Relaxed structures from a DFT study of Ta on Zr's site beside an adatom of H in free-standing monolayer 1T-ZrS2

They can include metastable forms and reference structures, such as a clean host or a free molecule. Learned potentials proposed many of the starting structures, and made any amorphous part.

A slab (HS72TaZr35, charge -1, net moment 3 μB), relaxed in HSE06:
109
Lattice="22.0655 0 0 -11.0328 19.1093 0 0 0 19" pbc="T T F"
S 20.173 1.092 7.427
S 5.568 1.113 7.486
S 16.539 1.072 7.543
S -0.004 4.239 7.544
S 18.376 4.248 7.544
S 12.853 13.732 7.486
S -5.526 13.785 7.531
S -7.38 17 7.471
S -3.667 17.004 7.532
S 7.357 16.993 7.544
S 1.705 0.993 7.574
S 9.197 1.074 7.57
S 12.872 1.069 7.572
S 3.664 4.238 7.567
S 7.358 4.256 7.578
S 11.028 4.254 7.589
S 14.698 4.254 7.57
S -1.831 7.417 7.576
S 1.826 7.422 7.58
S 5.509 7.431 7.586
S 9.193 7.433 7.586
S 12.863 7.433 7.589
S 16.544 7.427 7.571
S -3.677 10.606 7.561
S 0.001 10.611 7.574
S 3.673 10.62 7.58
S 7.353 10.625 7.587
S 11.026 10.61 7.577
S 14.701 10.608 7.57
S -1.835 13.8 7.55
S 1.845 13.804 7.575
S 5.519 13.818 7.582
S 9.193 13.819 7.568
S 0.01 16.991 7.562
S 3.693 16.987 7.578
S 11.02 17.131 7.566
Zr 3.747 0.089 8.79
Zr 12.824 15.822 8.794
Zr -5.539 15.937 8.918
Zr 7.392 0.001 9
Zr 11.075 0.004 8.997
Zr 14.784 0.005 9.005
Zr 18.477 0.024 8.987
Ta 21.781 0.157 8.984
Zr 1.763 3.102 8.972
Zr 20.251 3.095 8.99
Zr 5.498 3.23 8.999
Zr 9.198 3.189 9.021
Zr 12.893 3.178 9.01
Zr 16.587 3.164 8.976
Zr -0.014 6.315 9.035
Zr 3.634 6.342 9.004
Zr 18.421 6.305 9.004
Zr 7.343 6.385 9.007
Zr 11.039 6.367 9.03
Zr 14.728 6.356 9.01
Zr -1.838 9.529 9.006
Zr 1.836 9.537 9.015
Zr 16.566 9.517 8.996
Zr 5.504 9.563 9.01
Zr 9.176 9.559 9.007
Zr 12.871 9.55 9.021
Zr -7.338 12.71 8.998
Zr -3.673 12.738 8.975
Zr 0.011 12.733 9
Zr 10.987 12.734 8.996
Zr 3.691 12.751 9.016
Zr 7.358 12.794 9.006
Zr -1.835 15.921 8.976
Zr 1.861 15.936 9.008
Zr 5.557 15.963 9.037
Zr 9.229 16.035 8.97
S -9.299 18.107 10.235
S -7.405 14.911 10.339
S -5.582 18.069 10.338
S 3.671 2.061 10.375
S 7.339 2.117 10.427
S 11.034 2.119 10.443
S 14.721 2.127 10.437
S 1.829 5.271 10.441
S 5.503 5.299 10.448
S 16.552 5.297 10.436
S -3.681 8.494 10.435
S -0.005 8.488 10.444
S 3.67 8.486 10.444
S 14.715 8.495 10.443
S -5.518 11.693 10.422
S -1.85 11.687 10.421
S 1.833 11.681 10.439
S 5.519 11.688 10.445
S 9.196 11.694 10.448
S 12.869 11.697 10.427
S -3.711 14.883 10.384
S -0.013 14.869 10.422
S 3.678 14.87 10.446
S 7.382 14.891 10.442
S 11.082 14.903 10.378
S -1.853 18.042 10.423
S 1.836 18.051 10.436
S -0.021 2.088 10.495
S 18.381 2.127 10.45
S -1.841 5.296 10.451
S 9.183 5.311 10.451
S 12.875 5.307 10.451
S 7.35 8.497 10.452
S 11.025 8.502 10.452
S 5.525 18.057 10.452
S 9.21 18.085 10.497
H -9.224 18.053 11.573

A slab (HS72TaZr35, charge -2, net moment 2 μB), relaxed in r2SCAN+rVV10:
109
Lattice="22.0701 0 0 -11.035 19.1132 0 0 0 19" pbc="T T F"
S 5.481 1.052 7.743
S 9.188 1.057 7.703
S 12.886 1.057 7.704
S 16.593 1.053 7.746
S 3.653 4.218 7.743
S 7.341 4.237 7.715
S 11.037 4.243 7.696
S 14.733 4.237 7.718
S 18.419 4.218 7.745
S -1.832 7.418 7.709
S 1.834 7.419 7.709
S 5.51 7.426 7.702
S 9.195 7.434 7.695
S 12.879 7.434 7.696
S 16.562 7.426 7.704
S -3.677 10.618 7.701
S 0.001 10.612 7.693
S 3.68 10.618 7.7
S 7.36 10.629 7.703
S 11.037 10.639 7.715
S 14.713 10.629 7.703
S -5.525 13.816 7.709
S -1.843 13.807 7.694
S 1.846 13.807 7.694
S 5.528 13.816 7.71
S 9.209 13.842 7.744
S 12.864 13.841 7.743
S -3.692 16.991 7.709
S 0.002 16.989 7.702
S 3.695 16.991 7.711
S 0.001 4.21 7.753
S -7.387 17.007 7.753
S 7.39 17.008 7.755
S 1.699 0.98 7.919
S 20.374 0.979 7.92
S 11.036 17.153 7.919
Zr 11.035 -0.001 9.142
Zr 9.193 3.18 9.141
Zr 12.878 3.18 9.143
Zr 7.352 6.37 9.141
Zr 11.036 6.371 9.141
Zr 14.72 6.371 9.143
Zr -5.515 9.557 9.141
Zr -1.838 9.552 9.145
Zr 1.84 9.551 9.145
Zr 5.518 9.556 9.14
Zr 9.195 9.562 9.141
Zr 12.878 9.562 9.141
Zr -3.681 12.745 9.145
Zr 0.001 12.742 9.133
Zr 3.684 12.744 9.145
Zr -1.843 15.93 9.146
Zr 1.844 15.93 9.146
Zr 3.651 0.002 9.219
Zr 18.42 0.002 9.222
Zr -1.826 3.16 9.22
Zr 1.829 3.16 9.219
Zr 5.511 3.181 9.186
Zr 16.561 3.181 9.189
Zr -3.665 6.36 9.163
Zr 0.002 6.356 9.172
Zr 3.668 6.36 9.162
Zr -7.359 12.758 9.163
Zr 7.361 12.757 9.163
Zr 11.037 12.75 9.187
Zr -5.529 15.935 9.172
Zr 5.532 15.935 9.173
Zr 9.213 15.95 9.22
Zr -9.211 15.95 9.219
Zr -3.693 19.108 9.163
Zr 3.694 19.108 9.164
Ta 0.001 0 9.595
S 7.369 2.122 10.609
S 11.036 2.122 10.585
S 14.703 2.122 10.611
S -1.837 5.328 10.636
S 1.841 5.329 10.635
S 5.524 5.319 10.608
S 9.197 5.309 10.586
S 12.875 5.309 10.586
S 16.549 5.32 10.61
S -3.676 8.502 10.594
S 0.001 8.503 10.592
S 3.679 8.501 10.593
S 7.357 8.495 10.583
S 11.036 8.494 10.585
S 14.716 8.495 10.584
S -5.51 11.677 10.594
S -1.835 11.682 10.585
S 1.838 11.681 10.585
S 5.513 11.677 10.593
S 9.191 11.671 10.609
S 12.882 11.671 10.609
S -7.338 14.856 10.636
S -3.67 14.861 10.593
S 0.001 14.862 10.586
S 3.673 14.861 10.592
S 7.341 14.856 10.636
S -5.499 18.041 10.636
S -1.832 18.047 10.594
S 1.835 18.047 10.595
S 5.502 18.041 10.637
S 3.699 2.134 10.659
S 18.375 2.134 10.661
S 11.037 14.844 10.659
S 0.002 2.227 10.752
S -9.104 17.999 10.751
S 9.109 17.999 10.753
H 0.004 0 11.307

A slab (HS72TaZr35, charge -2), relaxed in r2SCAN+rVV10:
109
Lattice="22.0701 0 0 -11.035 19.1132 0 0 0 19" pbc="T T F"
S 5.483 1.051 7.732
S 9.188 1.056 7.694
S 12.884 1.056 7.694
S 16.59 1.052 7.733
S 0.001 4.213 7.745
S 3.653 4.219 7.729
S 7.341 4.237 7.706
S 11.037 4.243 7.683
S 14.731 4.237 7.707
S 18.419 4.22 7.73
S -1.832 7.418 7.704
S 1.834 7.418 7.704
S 5.511 7.425 7.696
S 9.194 7.434 7.69
S 12.879 7.434 7.691
S 16.561 7.426 7.698
S -3.678 10.617 7.696
S 0.001 10.612 7.683
S 3.68 10.617 7.695
S 7.36 10.628 7.694
S 11.037 10.638 7.713
S 14.713 10.628 7.695
S -5.525 13.812 7.706
S -1.844 13.805 7.688
S 1.845 13.805 7.688
S 5.527 13.813 7.705
S 9.209 13.837 7.741
S 12.864 13.837 7.741
S -7.387 17.002 7.745
S -3.692 16.988 7.698
S 0.001 16.987 7.693
S 3.694 16.989 7.697
S 7.389 17.002 7.744
S 1.695 0.977 7.921
S 20.377 0.978 7.922
S 11.036 17.156 7.922
Zr 9.195 3.178 9.133
Zr 12.877 3.178 9.133
Zr 7.355 6.367 9.134
Zr 11.036 6.367 9.136
Zr 14.717 6.367 9.136
Zr -5.516 9.555 9.137
Zr -1.838 9.552 9.138
Zr 1.84 9.552 9.138
Zr 5.519 9.555 9.135
Zr 9.195 9.556 9.138
Zr 12.878 9.556 9.139
Zr -3.679 12.743 9.14
Zr 0.001 12.741 9.128
Zr 3.682 12.743 9.139
Zr -1.841 15.927 9.138
Zr 1.843 15.927 9.138
Zr 0.001 19.109 9.133
Zr 3.658 0.001 9.202
Zr 18.414 0.001 9.202
Zr 1.834 3.165 9.206
Zr 5.516 3.179 9.178
Zr 16.557 3.179 9.179
Zr 20.238 3.165 9.207
Zr -3.669 6.362 9.155
Zr 0.001 6.359 9.164
Zr 3.672 6.362 9.154
Zr 11.036 12.741 9.186
Zr -7.355 12.751 9.16
Zr 7.358 12.751 9.159
Zr -5.526 15.932 9.165
Zr 5.529 15.932 9.164
Zr 9.21 15.937 9.212
Zr 12.863 15.937 9.212
Zr -3.688 19.105 9.153
Zr 3.69 19.105 9.153
Ta -11.034 19.11 9.606
S 3.7 2.129 10.645
S 7.369 2.118 10.603
S 11.036 2.118 10.575
S 14.703 2.117 10.604
S 18.373 2.128 10.646
S -1.838 5.323 10.624
S 1.841 5.323 10.623
S 5.524 5.315 10.598
S 9.197 5.304 10.578
S 12.875 5.304 10.579
S 16.549 5.315 10.6
S -3.676 8.496 10.593
S 0.002 8.497 10.586
S 3.679 8.496 10.591
S 7.356 8.489 10.578
S 11.036 8.488 10.586
S 14.716 8.489 10.58
S -5.509 11.673 10.59
S -1.835 11.677 10.58
S 1.838 11.677 10.579
S 5.511 11.673 10.588
S 9.19 11.666 10.604
S 12.882 11.666 10.605
S -7.338 14.853 10.635
S -3.67 14.857 10.586
S 0.001 14.86 10.584
S 3.673 14.857 10.585
S 7.34 14.852 10.634
S -5.501 18.04 10.623
S -1.832 18.044 10.585
S 1.835 18.044 10.586
S 5.504 18.039 10.622
S 0.001 2.224 10.745
S 11.036 14.839 10.653
S -9.104 17.998 10.737
S 9.106 17.998 10.737
H 11.036 19.105 11.317

A slab (HS72TaZr35, charge -2, net moment 2 μB), relaxed in r2SCAN+rVV10:
109
Lattice="22.0701 0 0 -11.035 19.1132 0 0 0 19" pbc="T T F"
S 5.546 1.102 7.437
S 20.243 1.056 7.409
S 12.855 13.762 7.434
S 1.73 1.011 7.502
S 9.197 1.078 7.509
S 12.878 1.073 7.505
S 16.559 1.075 7.489
S -0.017 4.235 7.475
S 3.67 4.24 7.499
S 14.71 4.25 7.516
S 18.385 4.237 7.489
S 7.357 4.254 7.522
S 11.032 4.255 7.529
S -1.84 7.422 7.504
S 1.834 7.425 7.508
S 5.513 7.431 7.524
S 9.195 7.434 7.524
S 12.867 7.432 7.528
S 16.546 7.425 7.504
S -3.681 10.611 7.499
S 0 10.614 7.509
S 3.677 10.62 7.516
S 7.357 10.624 7.523
S 11.03 10.616 7.519
S 14.701 10.61 7.506
S -5.53 13.797 7.476
S -1.84 13.806 7.489
S 1.844 13.808 7.508
S 5.522 13.815 7.507
S 9.199 13.817 7.496
S -7.391 17.012 7.459
S -3.677 17.007 7.478
S 0.005 16.998 7.5
S 3.688 16.998 7.504
S 7.359 17.013 7.475
S 11.025 17.112 7.5
Zr 3.75 0.079 8.815
Zr 12.843 15.829 8.812
Zr 7.381 0.003 8.949
Zr 11.061 0.004 8.947
Zr 14.756 0.005 8.949
Zr 18.421 0.019 8.946
Ta 21.882 0.111 8.901
Zr 1.795 3.139 8.907
Zr 16.575 3.173 8.947
Zr 20.23 3.152 8.946
Zr 18.41 6.333 8.949
Zr 16.563 9.533 8.944
Zr -7.346 12.722 8.946
Zr -3.682 12.744 8.93
Zr 0.003 12.742 8.946
Zr -5.539 15.941 8.891
Zr -1.842 15.932 8.931
Zr 9.216 15.991 8.905
Zr 5.506 3.213 8.96
Zr 9.196 3.188 8.968
Zr 12.889 3.182 8.963
Zr -0.009 6.333 8.956
Zr 3.649 6.35 8.955
Zr 7.346 6.38 8.962
Zr 11.038 6.37 8.979
Zr 14.725 6.362 8.961
Zr -1.84 9.539 8.951
Zr 1.835 9.545 8.961
Zr 5.509 9.563 8.962
Zr 9.183 9.562 8.961
Zr 12.874 9.557 8.965
Zr 11.006 12.74 8.956
Zr 3.687 12.753 8.96
Zr 7.361 12.779 8.952
Zr 1.855 15.939 8.952
Zr 5.547 15.956 8.954
S -9.292 18.107 10.246
S -7.395 14.896 10.334
S -5.562 18.07 10.336
S -0.016 2.046 10.397
S 3.655 2.086 10.363
S 7.345 2.12 10.398
S 11.036 2.117 10.405
S 14.724 2.12 10.403
S 18.399 2.121 10.414
S -1.835 5.291 10.409
S 1.823 5.272 10.391
S 5.502 5.303 10.417
S 9.186 5.311 10.414
S 12.879 5.308 10.416
S 16.562 5.304 10.403
S -3.676 8.493 10.393
S -0.006 8.485 10.396
S 3.668 8.489 10.403
S 7.348 8.501 10.412
S 11.03 8.505 10.412
S 14.72 8.499 10.402
S -5.519 11.693 10.389
S -1.848 11.687 10.38
S 1.833 11.685 10.395
S 5.519 11.694 10.402
S 9.195 11.699 10.414
S 12.873 11.695 10.395
S -3.706 14.882 10.358
S -0.009 14.872 10.381
S 3.685 14.877 10.395
S 7.382 14.899 10.389
S 11.057 14.906 10.36
S -1.849 18.047 10.391
S 1.843 18.052 10.395
S 5.537 18.058 10.409
S 9.257 18.105 10.396
H -9.332 18.125 11.591

A slab (HS72TaZr35, charge -2, net moment 2 μB), relaxed in r2SCAN+rVV10:
109
Lattice="22.0701 0 0 -11.035 19.1132 0 0 0 19" pbc="T T F"
S 1.819 1.05 7.409
S 16.521 1.095 7.432
S 9.209 13.758 7.43
S 20.334 1.005 7.5
S 5.505 1.07 7.489
S 9.186 1.067 7.501
S 12.867 1.072 7.503
S 0.013 4.23 7.475
S 3.679 4.232 7.489
S 7.352 4.244 7.511
S 11.032 4.25 7.521
S 14.709 4.248 7.515
S 18.397 4.234 7.495
S -1.837 7.421 7.507
S 1.835 7.417 7.503
S 5.518 7.421 7.501
S 9.197 7.427 7.52
S 12.871 7.43 7.516
S 16.553 7.426 7.519
S -3.681 10.615 7.515
S -0.005 10.609 7.509
S 3.675 10.607 7.499
S 7.362 10.606 7.502
S 11.034 10.613 7.513
S 14.709 10.62 7.518
S -5.526 13.81 7.505
S -1.849 13.803 7.508
S 1.834 13.8 7.489
S 5.524 13.791 7.474
S 12.866 13.813 7.492
S -7.364 17.009 7.473
S -3.693 16.993 7.502
S -0.011 16.992 7.498
S 3.671 17 7.474
S 7.385 17.006 7.455
S 11.039 17.107 7.499
Zr 18.316 0.072 8.812
Zr 9.221 15.825 8.81
Zr 3.646 0.013 8.946
Zr 7.311 0 8.947
Zr 11.004 0 8.942
Ta 0.181 0.105 8.898
Zr -1.801 3.134 8.907
Zr 1.836 3.151 8.947
Zr 5.49 3.169 8.947
Zr 3.656 6.33 8.948
Zr 5.503 9.529 8.942
Zr -0.008 12.737 8.946
Zr 3.677 12.739 8.93
Zr 7.341 12.718 8.943
Zr -7.367 12.774 8.949
Zr 1.836 15.927 8.93
Zr 5.533 15.936 8.888
Zr -9.221 15.985 8.904
Zr 3.65 19.111 8.944
Zr 9.176 3.177 8.956
Zr 12.868 3.183 8.959
Zr 16.559 3.207 8.954
Zr -3.655 6.345 8.952
Zr 0.003 6.329 8.954
Zr 7.34 6.357 8.956
Zr 11.026 6.365 8.97
Zr 14.718 6.375 8.955
Zr -1.841 9.541 8.961
Zr 1.835 9.535 8.952
Zr -5.514 9.558 8.958
Zr 9.191 9.552 8.958
Zr 12.881 9.558 8.954
Zr -3.692 12.748 8.96
Zr 11.057 12.736 8.951
Zr -1.86 15.934 8.951
Zr -5.552 15.95 8.952
S 9.284 18.101 10.246
S 7.389 14.89 10.332
S 5.556 18.065 10.333
S 0.01 2.04 10.395
S 3.666 2.116 10.414
S 7.342 2.116 10.401
S 11.029 2.114 10.398
S 14.72 2.115 10.391
S 18.409 2.08 10.359
S -1.829 5.268 10.389
S 1.83 5.286 10.409
S 5.505 5.3 10.401
S 9.187 5.304 10.41
S 12.879 5.306 10.406
S 16.561 5.297 10.41
S -3.675 8.483 10.401
S 0.001 8.48 10.396
S 3.672 8.489 10.393
S 7.346 8.494 10.398
S 11.035 8.499 10.405
S 14.715 8.496 10.406
S -5.525 11.689 10.399
S -1.839 11.68 10.396
S 1.843 11.682 10.381
S 5.514 11.688 10.387
S 9.193 11.689 10.39
S 12.868 11.693 10.408
S -7.387 14.894 10.387
S -3.691 14.873 10.394
S 0.004 14.868 10.381
S 3.701 14.878 10.356
S 11.007 14.901 10.357
S -1.848 18.048 10.393
S 1.844 18.044 10.387
S -9.263 18.1 10.393
S -5.542 18.053 10.407
H 9.323 18.121 11.591

A slab (HS72TaZr35, charge -2, net moment 2 μB), relaxed in HSE06:
109
Lattice="22.0655 0 0 -11.0328 19.1093 0 0 0 19" pbc="T T F"
S 20.173 1.092 7.423
S 5.561 1.103 7.467
S 16.541 1.071 7.547
S -0.005 4.24 7.548
S 18.376 4.248 7.547
S 12.857 13.742 7.467
S -5.52 13.784 7.525
S -7.371 16.997 7.476
S -3.664 16.997 7.524
S 7.358 16.993 7.549
S 1.713 0.997 7.574
S 9.202 1.071 7.556
S 12.875 1.065 7.566
S 3.661 4.238 7.563
S 7.36 4.253 7.564
S 11.033 4.25 7.573
S 14.703 4.251 7.567
S -1.831 7.417 7.582
S 1.827 7.422 7.586
S 5.506 7.432 7.583
S 9.193 7.432 7.564
S 12.869 7.43 7.573
S 16.548 7.427 7.566
S -3.672 10.605 7.565
S 0.001 10.61 7.583
S 3.671 10.62 7.589
S 7.35 10.626 7.584
S 11.03 10.61 7.565
S 14.707 10.606 7.557
S -1.833 13.797 7.551
S 1.845 13.803 7.584
S 5.518 13.816 7.587
S 9.192 13.821 7.566
S 0.013 16.987 7.564
S 3.694 16.985 7.582
S 11.021 17.125 7.57
Zr 3.752 0.086 8.816
Zr 12.833 15.822 8.812
Zr -5.544 15.94 8.919
Zr 7.383 0.003 8.986
Zr 11.065 0.006 8.993
Zr 14.78 0.007 9.009
Zr 18.482 0.024 8.992
Ta 21.787 0.161 8.982
Zr 1.767 3.097 8.973
Zr 20.254 3.089 8.993
Zr 5.503 3.218 8.99
Zr 9.193 3.188 9.004
Zr 12.887 3.182 9.003
Zr 16.585 3.164 8.979
Zr -0.012 6.311 9.042
Zr 3.641 6.334 9.009
Zr 18.417 6.306 9.009
Zr 7.348 6.379 8.999
Zr 11.034 6.369 9.013
Zr 14.721 6.358 9.003
Zr -1.84 9.531 9.015
Zr 1.837 9.535 9.026
Zr 16.56 9.525 8.993
Zr 5.511 9.557 9.015
Zr 9.183 9.557 9
Zr 12.868 9.554 9.004
Zr -3.683 12.742 8.979
Zr 0.005 12.736 9.011
Zr 10.998 12.735 8.991
Zr 14.721 12.716 8.987
Zr 3.693 12.751 9.026
Zr 7.368 12.788 9.011
Zr -1.844 15.927 8.979
Zr 1.858 15.937 9.015
Zr 5.56 15.964 9.042
Zr 9.235 16.032 8.977
S -9.3 18.109 10.238
S -7.404 14.907 10.349
S 3.671 2.072 10.384
S 7.341 2.12 10.422
S 11.03 2.122 10.437
S 14.717 2.128 10.438
S 1.831 5.27 10.448
S 9.183 5.31 10.445
S 12.869 5.31 10.449
S 16.548 5.299 10.438
S -3.686 8.494 10.439
S 7.35 8.496 10.447
S 11.026 8.502 10.445
S 14.71 8.497 10.437
S -5.526 11.695 10.429
S -1.854 11.686 10.43
S 12.867 11.692 10.424
S -3.712 14.883 10.39
S -0.015 14.872 10.43
S 7.384 14.888 10.448
S 11.075 14.896 10.384
S -1.857 18.048 10.428
S -5.576 18.068 10.351
S 1.833 18.054 10.439
S -0.021 2.088 10.5
S 18.378 2.128 10.456
S -1.844 5.295 10.46
S 5.508 5.296 10.451
S -0.007 8.487 10.454
S 3.674 8.484 10.45
S 1.833 11.681 10.452
S 5.522 11.686 10.451
S 9.2 11.691 10.452
S 3.679 14.871 10.454
S 5.525 18.058 10.46
S 9.214 18.085 10.5
H -9.241 18.06 11.577

A slab (HS72TaZr35, charge -2), relaxed in HSE06:
109
Lattice="22.0655 0 0 -11.0328 19.1093 0 0 0 19" pbc="T T F"
S 20.193 1.081 7.399
S 5.554 1.102 7.482
S 12.876 1.061 7.548
S 16.544 1.064 7.521
S 0.005 4.241 7.529
S 3.674 4.246 7.547
S 18.382 4.249 7.521
S 14.701 4.252 7.537
S 16.55 7.429 7.549
S -3.677 10.611 7.55
S 12.854 13.75 7.483
S -5.531 13.793 7.529
S -1.84 13.802 7.545
S 9.191 13.804 7.548
S -7.395 17.008 7.488
S -3.679 17.002 7.529
S 0.005 16.988 7.549
S 7.361 16.984 7.529
S 1.695 1.017 7.595
S 9.194 1.071 7.553
S 7.36 4.255 7.553
S 11.031 4.25 7.562
S -1.83 7.422 7.559
S 1.833 7.427 7.566
S 5.513 7.43 7.566
S 9.197 7.431 7.563
S 12.867 7.431 7.562
S -0.003 10.614 7.564
S 3.675 10.617 7.563
S 7.355 10.62 7.567
S 11.028 10.609 7.554
S 14.701 10.611 7.554
S 1.839 13.804 7.564
S 5.518 13.808 7.566
S 3.691 16.982 7.56
S 10.999 17.132 7.597
Zr 3.739 0.092 8.83
Zr 12.82 15.825 8.833
Zr 16.599 3.155 8.945
Zr -5.549 15.943 8.928
Zr 7.381 0.008 8.988
Zr 11.072 0.009 8.983
Zr 14.791 0.004 8.987
Zr 18.495 0.02 8.967
Ta 21.779 0.162 9.023
Zr 20.26 3.081 8.965
Zr 1.812 3.158 8.956
Zr 5.513 3.224 8.994
Zr 9.2 3.19 8.995
Zr 12.899 3.177 8.985
Zr -0.018 6.325 9.013
Zr 14.731 6.35 8.986
Zr 18.424 6.298 8.987
Zr 3.656 6.364 8.998
Zr 7.352 6.38 8.997
Zr 11.041 6.365 9
Zr -1.843 9.534 9.002
Zr 1.834 9.542 9
Zr 12.87 9.547 8.996
Zr 16.561 9.517 8.984
Zr 5.513 9.556 8.998
Zr 9.185 9.553 8.998
Zr -3.685 12.742 8.974
Zr 0.003 12.737 8.994
Zr 3.685 12.75 9
Zr 10.997 12.724 8.998
Zr 14.716 12.714 8.989
Zr 7.349 12.76 8.999
Zr -1.845 15.928 8.973
Zr 1.854 15.938 9.001
Zr 5.546 15.962 9.014
Zr 9.202 15.958 8.959
S -9.315 18.12 10.261
S 3.672 2.084 10.392
S 7.347 2.121 10.423
S 11.038 2.121 10.428
S 14.728 2.123 10.413
S 18.382 2.126 10.43
S -1.835 5.292 10.441
S 1.833 5.28 10.432
S 5.505 5.308 10.444
S 9.191 5.31 10.436
S 12.879 5.303 10.43
S 16.558 5.292 10.414
S -3.681 8.488 10.422
S -0.005 8.489 10.438
S 3.67 8.49 10.438
S 7.347 8.497 10.449
S 11.029 8.494 10.437
S 14.714 8.49 10.43
S -5.524 11.69 10.417
S -1.853 11.687 10.418
S 1.832 11.682 10.431
S 5.515 11.686 10.439
S 9.187 11.687 10.446
S 12.869 11.686 10.425
S -7.407 14.901 10.357
S -3.715 14.884 10.392
S -0.015 14.87 10.418
S 3.677 14.869 10.439
S 7.375 14.88 10.433
S 11.063 14.887 10.396
S -1.853 18.047 10.416
S -5.576 18.074 10.356
S 1.841 18.052 10.422
S 5.532 18.052 10.442
S 0.003 2.095 10.468
S 9.22 18.056 10.472
H -9.24 18.085 11.601

A slab (HS72TaZr35, charge +2), relaxed in HSE06:
109
Lattice="22.0655 0 0 -11.0328 19.1093 0 0 0 19" pbc="T T F"
S 20.221 1.067 7.436
S 12.863 13.741 7.446
S 1.732 0.966 7.525
S 5.567 1.102 7.453
S 9.206 1.082 7.514
S 12.877 1.084 7.519
S 16.566 1.078 7.527
S -0.038 4.224 7.49
S 3.685 4.23 7.478
S 18.385 4.225 7.53
S 7.366 4.25 7.529
S -1.853 7.417 7.486
S 1.847 7.421 7.471
S 5.525 7.42 7.503
S 9.203 7.425 7.532
S 12.87 7.423 7.55
S 16.535 7.416 7.519
S -3.691 10.604 7.48
S 0.002 10.611 7.464
S 3.687 10.611 7.475
S 7.369 10.615 7.499
S 11.035 10.606 7.522
S 14.701 10.598 7.51
S -5.532 13.789 7.462
S -1.839 13.804 7.454
S 1.844 13.805 7.461
S 5.53 13.802 7.464
S 9.213 13.807 7.471
S -7.396 17.013 7.464
S -3.673 17.011 7.464
S 0.004 17.008 7.48
S 3.682 17.009 7.482
S 7.357 17.033 7.484
S 11.063 17.13 7.52
S 14.712 4.246 7.557
S 11.039 4.252 7.552
Zr 3.815 0.057 8.812
Ta 21.841 0.13 8.778
Zr 12.891 15.779 8.808
Zr 9.189 15.906 8.846
Zr 7.41 -0.001 8.936
Zr 11.038 0.001 8.941
Zr 14.67 0.003 8.933
Zr 1.855 3.2 8.852
Zr -3.699 6.404 8.935
Zr 0.017 6.392 8.887
Zr 3.679 6.385 8.921
Zr -5.513 9.551 8.939
Zr -1.833 9.562 8.896
Zr 1.84 9.565 8.901
Zr 5.516 9.557 8.918
Zr -7.327 12.695 8.93
Zr -3.663 12.74 8.885
Zr 0.002 12.74 8.89
Zr 3.67 12.736 8.896
Zr 7.344 12.734 8.914
Zr -5.501 15.917 8.85
Zr -1.83 15.915 8.885
Zr 1.837 15.918 8.894
Zr 5.506 15.901 8.88
Zr 5.545 3.223 8.964
Zr 9.207 3.197 8.98
Zr 12.866 3.196 8.993
Zr 16.527 3.199 9.001
Zr -1.879 3.286 8.99
Zr 7.363 6.381 8.957
Zr 11.032 6.372 8.99
Zr 14.699 6.371 8.992
Zr 9.189 9.544 8.953
Zr 12.868 9.54 8.974
Zr 11.015 12.698 8.955
Zr 7.247 19.095 8.986
S -9.274 18.093 10.221
S -0.011 1.994 10.296
S 3.65 2.095 10.31
S 1.824 5.264 10.324
S 0.004 8.487 10.33
S 3.668 8.49 10.344
S -1.838 11.685 10.324
S 1.839 11.682 10.329
S 5.517 11.694 10.34
S -7.376 14.889 10.306
S -3.695 14.875 10.309
S -0.003 14.862 10.324
S 3.687 14.866 10.325
S 7.386 14.9 10.317
S 11.043 14.903 10.303
S -5.548 18.053 10.31
S 9.299 18.122 10.293
S 7.343 2.11 10.38
S 11.03 2.106 10.4
S 14.711 2.101 10.404
S 18.408 2.111 10.388
S -1.816 5.318 10.385
S 5.496 5.311 10.378
S 9.182 5.312 10.408
S 12.872 5.309 10.424
S 16.568 5.319 10.405
S -3.661 8.498 10.362
S 7.341 8.505 10.377
S 11.024 8.506 10.405
S 14.723 8.507 10.397
S -5.502 11.693 10.355
S 9.182 11.698 10.371
S 12.876 11.698 10.373
S -1.841 18.029 10.358
S 1.845 18.031 10.362
S 5.52 18.023 10.381
H -9.313 18.113 11.564
